Relaxed structures: P21/m ZrSe3(001) on P21/c La2Si2O7(011)

4 cells of ZrSe3(001) on 1 of La2Si2O7(011), with [100] along [100]; the film is strained by +4.9% and +0.1% in the plane and −1.2% along its normal. The learned potential PET-MAD placed the film on the substrate, for up to three pairs of terminations. DFT then relaxed up to 6 Å on each side of the interface, with the rest of the substrate held and the rest of the film rigid, and the same atoms of each slab alone.

The interface (24 La, 84 O, 72 Se, 24 Si and 24 Zr atoms), relaxed in r2SCAN+rVV10:
228
Lattice="5.4243 0 0 -0.0936 15.7818 0 0 0 64" pbc="T T F"
La 4.159 8.813 7.712
La 4.361 2.788 7.918
O 2.598 10.458 7.929
O 1.254 2.454 8.145
O -0.059 10.707 8.288
O 0.51 7.665 8.371
O 4.003 0.796 8.531
La 3.93 12.674 8.921
Si 1.398 10.665 9.022
O 2.923 4.249 9.116
O 0.158 4.462 9.188
O 3.037 7.548 9.236
Si 1.486 3.535 9.321
O 5.3 14.545 9.596
Si 1.482 7.847 9.662
O 1.75 12.05 9.754
Si 4.056 15.571 9.778
O 2.789 14.564 9.912
O 1.398 9.43 10.092
La 4.201 5.778 10.563
O 1.453 2.929 10.863
O 0.997 6.945 10.896
O 4.534 12.316 11.008
O 4.272 0.711 11.126
La 1.281 13.653 11.502
O 3.96 10.018 12.082
Si 1.524 3.777 12.25
O 2.748 4.847 12.248
O 3.736 7.356 12.335
Si 4.138 11.605 12.396
O 0.158 4.639 12.529
Si 4.211 0.273 12.677
O -0.082 15.005 13.027
Si 3.972 8.756 13.072
O 2.79 12.223 13.061
O 2.753 15.262 13.103
La 1.401 6.818 13.227
O -0.044 11.924 13.392
O 1.871 2.879 13.541
O 4.497 1.539 13.632
O 5.337 8.669 13.967
O 2.748 8.839 14.175
La 4.075 3.812 14.366
La 1.358 0.878 14.526
La 4.066 13.662 14.8
La 1.349 10.728 14.959
O 2.677 5.701 15.15
O 0.087 5.87 15.358
O 0.927 13.001 15.693
O 3.553 11.661 15.784
O 0.044 2.616 15.933
La 4.023 7.722 16.098
O 2.578 15.059 16.222
O 2.634 2.317 16.264
Si 1.452 5.784 16.253
O -0.011 15.317 16.298
Si 1.214 14.267 16.647
O 5.299 9.881 16.755
Si 1.278 2.92 16.946
Si 3.943 10.743 17.049
O 1.738 7.153 17.053
O 2.71 9.691 17.159
O 1.448 4.509 17.255
La 4.108 0.986 17.738
O 1.217 13.835 18.21
O 0.888 2.108 18.281
O 4.537 7.585 18.324
O 4.113 11.64 18.395
La 1.317 8.707 18.867
O 2.715 0.002 19.447
O 3.976 5.184 19.351
O 3.686 2.54 19.552
Si 1.388 14.732 19.556
Si 4.147 6.773 19.659
O 0.031 15.594 19.85
Si 4.117 11.208 19.958
O 2.79 7.377 20.341
O 5.342 10.158 20.307
Si 3.973 3.909 20.352
O 2.753 10.415 20.383
La 1.401 1.971 20.507
O 5.38 7.077 20.672
O 1.778 13.814 20.821
O 4.404 12.474 20.912
O 5.337 3.823 21.247
O 2.748 3.993 21.455
La 3.982 14.747 21.646
La 1.264 11.813 21.806
La 4.066 8.816 22.079
La 1.349 5.881 22.239
O 2.677 0.854 22.43
O 0.087 1.024 22.638
O 0.927 8.154 22.973
O 3.553 6.814 23.064
O -0.049 13.551 23.213
La 4.023 2.875 23.378
Si 1.449 0.949 23.516
O 2.578 10.213 23.502
O 0 10.466 23.555
O 2.529 13.247 23.562
Si 1.215 9.415 23.929
O 5.281 5.079 24.092
Si 1.183 13.88 24.223
O 1.698 2.352 24.253
O 2.697 4.847 24.368
Si 3.907 5.933 24.367
O 1.361 15.473 24.534
La 4.038 11.829 25.044
O 1.151 8.96 25.482
O 0.77 13.155 25.6
O 4.474 2.736 25.683
O 3.96 6.796 25.751
La 1.221 3.96 26.014
O 4.029 0.301 26.628
O 2.54 10.878 26.694
O 3.531 13.439 26.749
Si 1.273 9.865 26.841
Si 3.967 1.916 26.966
O 0.034 10.911 26.999
O 2.418 2.251 27.343
Si 3.935 6.195 27.296
O 5.267 5.274 27.427
O 2.509 5.453 27.49
Si 3.91 14.756 27.582
La 1.419 12.785 27.692
O 1.402 8.9 28.119
O 4.941 2.157 28.236
O -0.067 14.648 28.32
O 4.138 7.249 28.508
La 1.259 0.83 28.688
La 1.085 6.854 28.724
O 2.716 14.871 28.69
Se 5.143 5.041 31.439
Se 2.801 5.053 31.437
Se 2.789 8.984 31.406
Se 5.127 8.994 31.41
Se 5.084 12.946 31.419
Se 2.741 12.915 31.452
Se 2.797 1.132 31.553
Se 5.196 1.1 31.576
Zr 3.965 7.052 33.017
Zr 3.943 10.952 33.013
Zr 3.986 3.1 33.075
Zr 3.906 14.879 33.051
Se 1.272 3.092 34.038
Se 1.251 7.03 34.016
Se 1.228 10.965 34.016
Se 1.198 14.902 34.032
Se 3.997 1.1 34.991
Se 3.976 5.074 34.981
Se 3.954 8.998 34.975
Se 3.932 12.922 34.979
Zr 1.288 1.107 35.963
Zr 1.264 5.053 35.963
Zr 1.241 8.998 35.963
Zr 1.217 12.943 35.963
Se 2.451 3.181 37.543
Se 2.428 7.126 37.543
Se 2.404 11.072 37.543
Se 2.381 15.017 37.543
Se 0.123 2.981 37.583
Se 0.099 6.926 37.583
Se 0.076 10.871 37.583
Se 0.053 14.817 37.583
Se 1.58 1.006 40.808
Se 3.908 1.209 40.759
Se 1.556 4.951 40.808
Se 3.884 5.155 40.759
Se 1.533 8.897 40.808
Se 3.861 9.1 40.759
Se 1.51 12.842 40.808
Se 3.838 13.046 40.759
Zr 2.747 3.077 42.384
Zr 2.724 7.022 42.384
Zr 2.701 10.968 42.384
Zr 2.677 14.913 42.384
Se 0.034 3.08 43.365
Se 0.01 7.026 43.365
Se -0.013 10.971 43.365
Se -0.037 14.917 43.365
Se 2.765 1.106 44.327
Se 2.741 5.051 44.327
Se 2.718 8.997 44.327
Se 2.694 12.942 44.327
Zr 0.052 1.107 45.31
Zr 0.029 5.053 45.31
Zr 0.005 8.998 45.31
Zr -0.018 12.943 45.31
Se 4.312 2.981 46.93
Se 1.216 3.181 46.89
Se 4.288 6.926 46.93
Se 1.192 7.126 46.89
Se 4.265 10.871 46.93
Se 1.169 11.072 46.89
Se 4.241 14.817 46.93
Se 1.145 15.017 46.89
Se 2.672 1.209 50.105
Se 2.649 5.155 50.105
Se 2.626 9.1 50.105
Se 2.602 13.046 50.105
Se 0.344 1.006 50.154
Se 0.321 4.951 50.154
Se 0.298 8.897 50.154
Se 0.274 12.842 50.154
Zr 1.512 3.077 51.731
Zr 1.488 7.022 51.731
Zr 1.465 10.968 51.731
Zr 1.442 14.913 51.731
Se 4.221 3.079 52.724
Se 4.197 7.024 52.724
Se 4.174 10.97 52.724
Se 4.151 14.915 52.724
Se 1.525 1.105 53.66
Se 1.501 5.05 53.66
Se 1.478 8.995 53.66
Se 1.455 12.941 53.66
Zr 4.233 1.105 54.668
Zr 4.21 5.051 54.668
Zr 4.187 8.996 54.668
Zr 4.163 12.942 54.668
Se 3.051 3.083 56.242
Se 3.028 7.028 56.242
Se 3.004 10.974 56.242
Se 2.981 14.919 56.242
Se 5.385 3.074 56.255
Se 5.362 7.02 56.255
Se 5.339 10.965 56.255
Se 5.315 14.911 56.255

The strained slab of P21/m ZrSe3(001) alone (72 Se and 24 Zr atoms), relaxed in r2SCAN+rVV10:
96
Lattice="5.4243 0 0 -0.0936 15.7818 0 0 0 38.4" pbc="T T F"
Se 2.848 1.14 6.81
Se 5.194 1.135 6.804
Se 2.824 5.085 6.811
Se 5.17 5.08 6.803
Se 2.8 9.03 6.812
Se 5.146 9.026 6.802
Se 2.778 12.976 6.81
Se 5.124 12.972 6.804
Zr 4.012 3.111 8.392
Zr 3.989 7.056 8.392
Zr 3.965 11.001 8.392
Zr 3.942 14.947 8.392
Se 1.298 3.11 9.38
Se 1.275 7.056 9.38
Se 1.251 11.001 9.38
Se 1.228 14.947 9.38
Se 4.025 1.138 10.333
Se 4.002 5.083 10.333
Se 3.978 9.029 10.333
Se 3.955 12.974 10.333
Zr 1.312 1.138 11.316
Zr 1.288 5.083 11.316
Zr 1.265 9.029 11.316
Zr 1.241 12.974 11.316
Se 0.147 3.011 12.936
Se 2.475 3.212 12.896
Se 0.123 6.957 12.936
Se 2.451 7.157 12.896
Se 0.1 10.902 12.936
Se 2.428 11.102 12.896
Se 0.076 14.848 12.936
Se 2.405 15.048 12.896
Se 3.932 1.24 16.112
Se 3.908 5.185 16.112
Se 3.885 9.131 16.112
Se 3.862 13.076 16.112
Se 1.604 1.036 16.161
Se 1.58 4.982 16.161
Se 1.557 8.927 16.161
Se 1.534 12.873 16.161
Zr 2.771 3.108 17.737
Zr 2.748 7.053 17.737
Zr 2.724 10.998 17.737
Zr 2.701 14.944 17.737
Se 0.058 3.111 18.718
Se 0.034 7.056 18.718
Se 0.011 11.002 18.718
Se -0.013 14.947 18.718
Se 2.789 1.136 19.68
Se 2.765 5.082 19.68
Se 2.742 9.027 19.68
Se 2.718 12.973 19.68
Zr 0.076 1.138 20.663
Zr 0.053 5.083 20.663
Zr 0.029 9.029 20.663
Zr 0.006 12.974 20.663
Se 1.24 3.212 22.243
Se 1.216 7.157 22.243
Se 1.193 11.102 22.243
Se 1.169 15.048 22.243
Se 4.336 3.011 22.283
Se 4.312 6.957 22.283
Se 4.289 10.902 22.283
Se 4.265 14.848 22.283
Se 0.368 1.036 25.508
Se 2.696 1.24 25.458
Se 0.345 4.982 25.508
Se 2.673 5.185 25.458
Se 0.322 8.927 25.508
Se 2.65 9.131 25.458
Se 0.298 12.873 25.508
Se 2.626 13.076 25.458
Zr 1.536 3.108 27.084
Zr 1.513 7.053 27.084
Zr 1.489 10.998 27.084
Zr 1.466 14.944 27.084
Se 4.245 3.11 28.077
Se 4.221 7.055 28.077
Se 4.198 11.001 28.077
Se 4.175 14.946 28.077
Se 1.549 1.135 29.013
Se 1.525 5.081 29.013
Se 1.502 9.026 29.013
Se 1.479 12.971 29.013
Zr 4.257 1.136 30.021
Zr 4.234 5.082 30.021
Zr 4.211 9.027 30.021
Zr 4.187 12.972 30.021
Se -0.015 3.105 31.608
Se 3.075 3.114 31.596
Se -0.038 7.051 31.608
Se 3.052 7.059 31.596
Se -0.062 10.996 31.608
Se 3.028 11.005 31.596
Se -0.085 14.941 31.608
Se 3.005 14.95 31.596
